Relaxed structures: Fe12CoGe3

One point defect at a time was put into Fe12CoGe3: Ge-on-Fe antisite (site 1 of 3); Co-on-Ge antisite. The perfect cell has 32 atoms. Its lattice was held, and the atoms relaxed.

Fe12CoGe3 (Pm-3m), spin-polarized, relaxed in PBEsol:
{"group": "Pm-3m", "cell": {"a": 5.629}, "sites": [["Co", "1b", 0.5, 0.5, 0.5], ["Fe", "1a", 0, 0, 0], ["Fe", "3d", 0, 0, 0.5], ["Fe", "8g", 0.2486, 0.2486, 0.2486], ["Ge", "3c", 0, 0.5, 0.5]]}

A neutral Ge-on-Fe antisite (site 1 of 3) in Fe12CoGe3 (Pm-3m), 32-atom cell, spin-polarized, relaxed in PBEsol:
{"group": "Fm-3m", "cell": {"a": 11.259}, "sites": [["Co", "8c", 0.25, 0.25, 0.25], ["Fe", "4b", 0, 0, 0.5], ["Fe", "24e", 0, 0, 0.2509], ["Fe", "32f", 0.1242, 0.1242, 0.3758], ["Fe", "32f", 0.1254, 0.1254, 0.1254], ["Ge", "4a", 0, 0, 0], ["Ge", "24d", 0, 0.25, 0.25]]}

A neutral Co-on-Ge antisite in Fe12CoGe3 (Pm-3m), 32-atom cell, spin-polarized, relaxed in PBEsol:
{"group": "I4/mmm", "cell": {"a": 7.961, "c": 11.259}, "sites": [["Co", "2a", 0, 0, 0], ["Co", "4e", 0, 0, 0.2451], ["Fe", "4c", 0, 0.5, 0], ["Fe", "4d", 0, 0.5, 0.25], ["Fe", "8h", 0.2493, 0.2493, 0.5], ["Fe", "16n", 0, 0.2495, 0.1214], ["Fe", "16n", 0, 0.2516, 0.3745], ["Ge", "2b", 0, 0, 0.5], ["Ge", "8f", 0.25, 0.25, 0.25]]}
